Relaxed surfaces of SrSi2Cu3 (P6/mmm)

Miller indices refer to the conventional cell with roughly a = 5.4 Å, c = 3.7 Å. A slab's termination, or an adsorbate's site, needn't be the most stable one. Unless it was free, the lattice is the bulk crystal's, which may come from another functional.

A (11-21) slab (30 Cu, 20 Si and 10 Sr atoms), relaxed in r2SCAN:
60
Lattice="6.6108 0 0 0.3533 13.2168 0 0 0 26.4098" pbc="T T F"
Sr 4.488 2.239 8.02
Sr 4.576 8.797 8.105
Cu 0.602 13.005 8.274
Cu 4.784 12.239 8.83
Cu 1.038 2.188 8.866
Cu 4.455 5.467 8.911
Si 2.484 6.72 8.882
Cu 1.377 8.862 8.877
Si 6.711 10.824 8.898
Si 2.418 0.244 8.987
Si 6.527 4.268 8.973
Cu 2.41 11.157 9.715
Cu 2.191 4.467 9.763
Si 2.5 2.226 10.793
Si 4.496 4.136 10.843
Sr 6.696 6.703 10.826
Si 2.668 8.878 10.829
Si 4.652 10.818 10.764
Sr 6.544 0.069 11.033
Cu 3.49 6.568 11.049
Cu 0.173 3.257 11.124
Cu 0.32 9.918 11.074
Cu 3.688 13.132 11.142
Cu 4.617 8.885 12.135
Cu 4.382 2.252 12.257
Si 4.569 6.682 13.142
Cu 2.367 7.77 13.148
Si 6.787 8.836 13.146
Sr 2.262 4.466 13.205
Cu 5.568 4.466 13.205
Sr 2.439 11.074 13.205
Cu 5.744 11.074 13.205
Si 4.349 0.097 13.264
Cu 2.158 1.162 13.262
Si 6.567 2.25 13.267
Cu 6.754 6.681 14.153
Cu 6.518 0.047 14.275
Cu 4.352 5.675 15.286
Cu 1.19 9.017 15.268
Cu 4.558 12.231 15.336
Cu 1.035 2.364 15.361
Sr 4.592 8.863 15.377
Si 1.857 0.054 15.581
Sr 4.439 2.229 15.584
Si 6.639 4.796 15.567
Si 2.025 6.706 15.617
Si 6.836 11.331 15.646
Cu 2.334 4.465 16.646
Cu 2.469 10.992 16.694
Si 4.609 4.665 17.437
Si 2.107 8.688 17.423
Cu 3.148 0.07 17.533
Si 2.041 2.212 17.528
Cu 6.681 3.466 17.499
Cu 3.487 6.744 17.544
Si 4.778 11.324 17.512
Cu 6.705 9.91 17.58
Cu 4.276 9.143 18.136
Sr 6.56 0.135 18.305
Sr 6.647 6.693 18.39

A (11-21) slab (15 Cu, 10 Si and 5 Sr atoms), relaxed in r2SCAN with the first 12 atoms held:
30
Lattice="6.6108 0 0 -0.1766 6.6084 0 0 0 25.3089" pbc="T T F"
Cu 6.346 6.518 11.003
Cu 4.26 0.98 12.104
Si 6.434 2.082 12.104
Cu 0.866 4.285 12.104
Sr 4.172 4.285 12.104
Si 1.909 6.487 12.104
Cu 1.998 2.052 13.205
Si 4.172 2.021 14.306
Cu 6.346 3.123 14.306
Si 1.909 4.224 14.306
Cu 2.952 6.427 14.306
Sr 6.257 6.427 14.306
Sr 6.327 6.498 7.026
Si 4.38 1.946 7.824
Cu 6.355 3.232 7.802
Si 1.829 4.43 7.824
Cu 3.061 6.439 7.802
Cu 4.102 4.213 8.691
Si 6.377 4.549 9.743
Si 4.377 6.496 9.743
Sr 1.975 2.029 9.759
Cu 5.375 2.182 9.99
Cu 2.037 5.431 9.99
Cu 4.142 4.254 15.481
Cu 5.347 1.94 16.417
Cu 1.797 5.397 16.417
Si 6.367 4.066 16.476
Si 3.895 6.474 16.476
Sr 2.035 2.09 16.978
Cu 6.122 6.288 17.125

A (20-21) slab (36 Cu, 24 Si and 12 Sr atoms), relaxed in r2SCAN:
72
Lattice="9.2233 0 0 -3.2432 10.4467 0 0 0 27.3805" pbc="T T F"
Sr 5.524 10.341 7.601
Si 1.423 9.078 8.533
Si 2.743 3.771 8.692
Si 7.385 2.606 8.795
Cu 0.481 2.885 8.828
Cu 5.032 3.116 8.824
Cu 4.226 5.617 8.791
Sr 0.811 6.1 8.821
Cu -1.129 8.441 8.808
Cu 6 0.576 8.916
Si 5.928 7.4 8.874
Cu 3.575 8.155 8.885
Si 6.442 4.937 9.283
Sr 2.863 0.863 9.53
Si 4.288 9.907 10.455
Cu -1.026 4.074 10.629
Cu -0.173 1.348 10.702
Cu -1.824 6.591 10.685
Cu -2.635 9.159 10.726
Cu 1.984 9.21 10.837
Cu 3.615 3.973 10.867
Si 1.311 3.435 10.951
Si -0.269 8.42 11.039
Sr 5.957 1.957 11.619
Sr 4.275 6.956 11.584
Si -0.157 5.699 12.136
Si 1.357 0.374 12.342
Cu 2.792 2.309 12.695
Cu 0.412 10.13 12.707
Cu 5.055 10.175 12.711
Cu 2.028 4.888 12.767
Cu 6.802 4.968 12.824
Cu 1.214 7.582 12.751
Si 4.429 4.229 13.058
Si 2.797 9.455 13.067
Sr -0.225 2.823 13.641
Sr -1.903 7.97 13.739
Si 4.298 1.338 14.314
Si 2.666 6.564 14.323
Cu 5.882 3.211 14.629
Cu 0.293 5.825 14.557
Cu 5.067 5.905 14.613
Cu 2.041 0.618 14.669
Cu 6.683 0.663 14.674
Cu 4.303 8.484 14.686
Si 5.739 10.419 15.039
Si 7.252 5.094 15.244
Sr 2.82 3.837 15.796
Sr 1.138 8.836 15.761
Si 7.364 2.373 16.342
Si 5.784 7.358 16.429
Cu 5.112 1.583 16.544
Cu 3.481 6.82 16.513
Cu 0.507 1.634 16.654
Cu -0.305 4.202 16.696
Cu -1.956 9.445 16.679
Cu -1.102 6.719 16.751
Si 2.807 0.886 16.926
Sr 4.232 9.93 17.851
Si 0.654 5.856 18.098
Cu 3.52 2.638 18.496
Si 1.167 3.393 18.507
Cu 1.095 10.217 18.464
Cu 8.224 2.352 18.573
Sr 6.284 4.693 18.559
Cu 2.869 5.176 18.59
Cu 2.063 7.677 18.557
Cu 6.614 7.908 18.553
Si -0.29 8.187 18.585
Si 4.352 7.022 18.688
Si 5.672 1.715 18.848
Sr 1.571 0.452 19.779

A (21-31) slab (42 Cu, 28 Si and 14 Sr atoms), relaxed in r2SCAN:
84
Lattice="9.2233 0 0 -2.7368 12.9352 0 0 0 26.6883" pbc="T T F"
Cu 0.05 2.713 8.095
Sr 4.126 8.01 8.073
Sr 5.83 1.534 8.199
Si 7.599 4.223 8.302
Si 6.161 10.378 8.441
Cu 5.379 4.913 8.64
Cu 0.713 4.925 8.652
Cu -0.708 10.778 8.676
Cu 3.999 11.317 8.692
Si 3.061 4.979 8.765
Si 1.669 11.478 8.765
Si 2.192 2.636 8.928
Si 0.906 9.158 9.119
Cu 3.201 0.544 9.449
Cu 1.729 7.008 9.511
Sr -1.434 7.035 9.605
Sr 0.061 0.236 9.807
Cu 4.033 3.279 10.246
Cu 8.39 3.269 10.339
Cu 2.707 9.822 10.36
Cu 7.054 9.793 10.47
Si 6.275 4.161 10.676
Cu 4.615 5.889 10.829
Si 4.898 10.557 10.755
Cu 3.309 12.37 10.892
Si 4.527 1.178 11.301
Si 3.172 7.671 11.299
Sr 1.557 4.914 11.631
Cu 2.265 1.751 11.679
Cu 6.841 1.786 11.743
Cu 0.915 8.223 11.748
Sr 0.24 11.375 11.655
Cu 5.481 8.272 11.81
Si -0.033 2.252 12.296
Si -1.359 8.735 12.348
Cu 7.67 4.221 12.609
Si 6.238 6.144 12.674
Cu 6.318 10.723 12.683
Si 4.88 12.638 12.727
Cu 0.684 0.235 13.344
Cu 5.296 0.235 13.344
Sr 4.598 3.478 13.306
Cu -0.684 6.703 13.344
Cu 3.927 6.703 13.344
Sr 3.257 9.927 13.383
Si 2.975 0.767 13.962
Cu 1.537 2.682 14.005
Si 1.616 7.262 14.014
Cu 0.185 9.184 14.079
Si -0.009 4.67 14.34
Si -1.336 11.153 14.392
Cu 2.374 5.133 14.878
Cu 6.939 5.183 14.94
Cu 1.014 11.619 14.945
Sr 7.615 2.03 15.033
Cu 5.589 11.655 15.01
Sr 6.298 8.491 15.058
Si 4.683 5.734 15.39
Si 3.328 12.227 15.388
Cu 4.546 1.035 15.797
Si 2.957 2.848 15.933
Cu 3.24 7.517 15.859
Si 1.58 9.244 16.012
Cu 0.801 3.612 16.218
Cu 5.147 3.583 16.328
Cu -0.536 10.136 16.349
Cu 3.822 10.127 16.442
Sr 1.307 0.234 16.881
Sr 0.066 6.371 17.084
Cu 6.126 6.397 17.178
Cu 4.654 12.861 17.239
Si 6.948 4.248 17.569
Si 5.663 10.769 17.76
Si 6.186 1.927 17.923
Si 4.794 8.426 17.923
Cu 3.856 2.088 17.996
Cu 8.563 2.627 18.013
Cu 2.476 8.493 18.048
Cu 7.142 8.48 18.036
Si 1.694 3.027 18.247
Si 0.256 9.182 18.387
Sr 2.025 11.872 18.489
Sr 3.729 5.395 18.615
Cu -1.419 10.693 18.593

A (10-11) slab (30 Cu, 20 Si and 10 Sr atoms), relaxed in r2SCAN with the first 30 atoms held:
60
Lattice="6.6108 0 0 2.0858 9.9588 0 0 0 30.0117" pbc="T T F"
Sr 2.086 0.948 12.083
Cu 5.391 0.948 12.083
Cu 4.26 3.437 12.083
Cu 3.129 5.927 12.083
Sr 6.434 5.927 12.083
Cu 1.998 8.417 12.083
Si 6.434 2.923 13.058
Si 4.172 7.903 13.058
Cu 1.998 3.911 13.545
Cu 6.346 8.891 13.545
Si 4.172 4.899 14.032
Si 8.52 9.879 14.032
Cu 0.866 1.895 15.006
Sr 4.172 1.895 15.006
Cu 6.346 4.385 15.006
Sr 1.909 6.875 15.006
Cu 5.215 6.875 15.006
Cu 4.083 9.365 15.006
Si 1.909 3.871 15.98
Si 6.257 8.851 15.98
Cu 4.083 4.859 16.467
Cu 8.432 9.838 16.467
Si 1.909 0.867 16.954
Si 6.257 5.847 16.954
Cu 4.083 0.353 17.928
Cu 2.952 2.843 17.928
Sr 6.257 2.843 17.928
Cu 1.821 5.333 17.928
Sr 3.995 7.823 17.928
Cu 7.3 7.823 17.928
Cu 4.473 2.182 7.83
Si 6.599 2.952 8.183
Sr 4.46 5.311 8.321
Si 5.198 8.441 8.59
Sr 2.17 9.749 8.775
Cu 2.169 2.598 8.968
Cu 1.02 4.848 9.053
Cu 3.473 0.524 9.351
Cu 6.836 7.159 9.394
Si 4.355 2.489 10.087
Si 2.272 6.555 10.094
Cu 6.634 2.982 10.64
Cu 4.202 7.833 10.667
Si 2.338 4.049 10.874
Si 6.425 8.931 10.983
Si 4.004 4.819 19.029
Si 8.092 9.701 19.138
Cu 6.227 5.917 19.345
Cu 1.71 0.809 19.372
Si 3.988 1.302 19.924
Si 1.546 7.195 19.917
Cu 3.593 6.591 20.618
Cu 4.871 3.267 20.66
Cu 6.175 1.193 21.044
Cu 2.798 8.902 20.959
Sr 1.649 4 21.236
Si 5.231 5.308 21.421
Sr 5.969 8.439 21.691
Si 1.744 0.839 21.829
Cu 3.87 1.609 22.182
